Relaxed surfaces of CaNiO3 (Cmcm)

Miller indices refer to the conventional cell with roughly a = 2.9 Å, b = 9.7 Å, c = 6.9 Å. A slab's termination, or an adsorbate's site, needn't be the most stable one. Unless it was free, the lattice is the bulk crystal's, which may come from another functional.

A (112) slab (10 Ca, 10 Ni and 30 O atoms), relaxed in r2SCAN:
50
Lattice="4.998 0 0 1.7099 9.0511 0 0 0 25.8487" pbc="T T F"
O 4.323 0.203 7.238
O 1.038 4.972 7.401
Ca 3.116 8.483 7.766
O 1.423 6.274 7.85
Ni 4.051 0.976 8.743
Ni 4.926 5.734 8.743
Ca 1.832 3.313 8.838
O 2.256 1.108 8.97
O 3.465 4.743 9.236
O 4.285 7.304 9.355
O 4.671 2.462 9.599
O 6.541 8.704 9.7
O 5.719 4.738 10.202
Ca 2.329 6.55 10.227
Ni 4.15 3.867 10.765
Ni 4.979 8.342 10.761
Ca 1.036 1.26 11.124
O 2.592 2.99 11.344
O 3.543 5.38 11.717
O 3.443 8.002 11.742
O 3.867 0.683 11.839
O 5.714 7.013 11.954
O 4.858 2.991 12.303
Ca 1.463 4.772 12.453
Ni 3.288 2.144 12.924
Ni 4.143 6.669 12.924
Ca 1.825 8.566 13.395
O 1.718 1.296 13.546
O 2.572 6.326 13.894
O 2.709 3.604 14.009
O 4.843 5.336 14.107
O 4.743 7.958 14.132
O 3.984 1.297 14.504
Ca 5.54 3.027 14.725
Ni 2.426 0.42 15.084
Ni 3.308 4.997 15.087
Ca 5.957 6.789 15.621
O 2.567 8.6 15.647
O 1.745 4.634 16.148
O 1.905 1.825 16.25
O 4.001 6.035 16.494
O 4.822 8.595 16.612
O 4.32 3.179 16.879
Ca 4.744 0.974 17.011
Ni 2.526 3.311 17.105
Ni 3.36 7.604 17.105
O 1.865 7.064 17.999
Ca 5.17 4.855 18.083
O 2.25 8.366 18.448
O 2.254 4.084 18.611
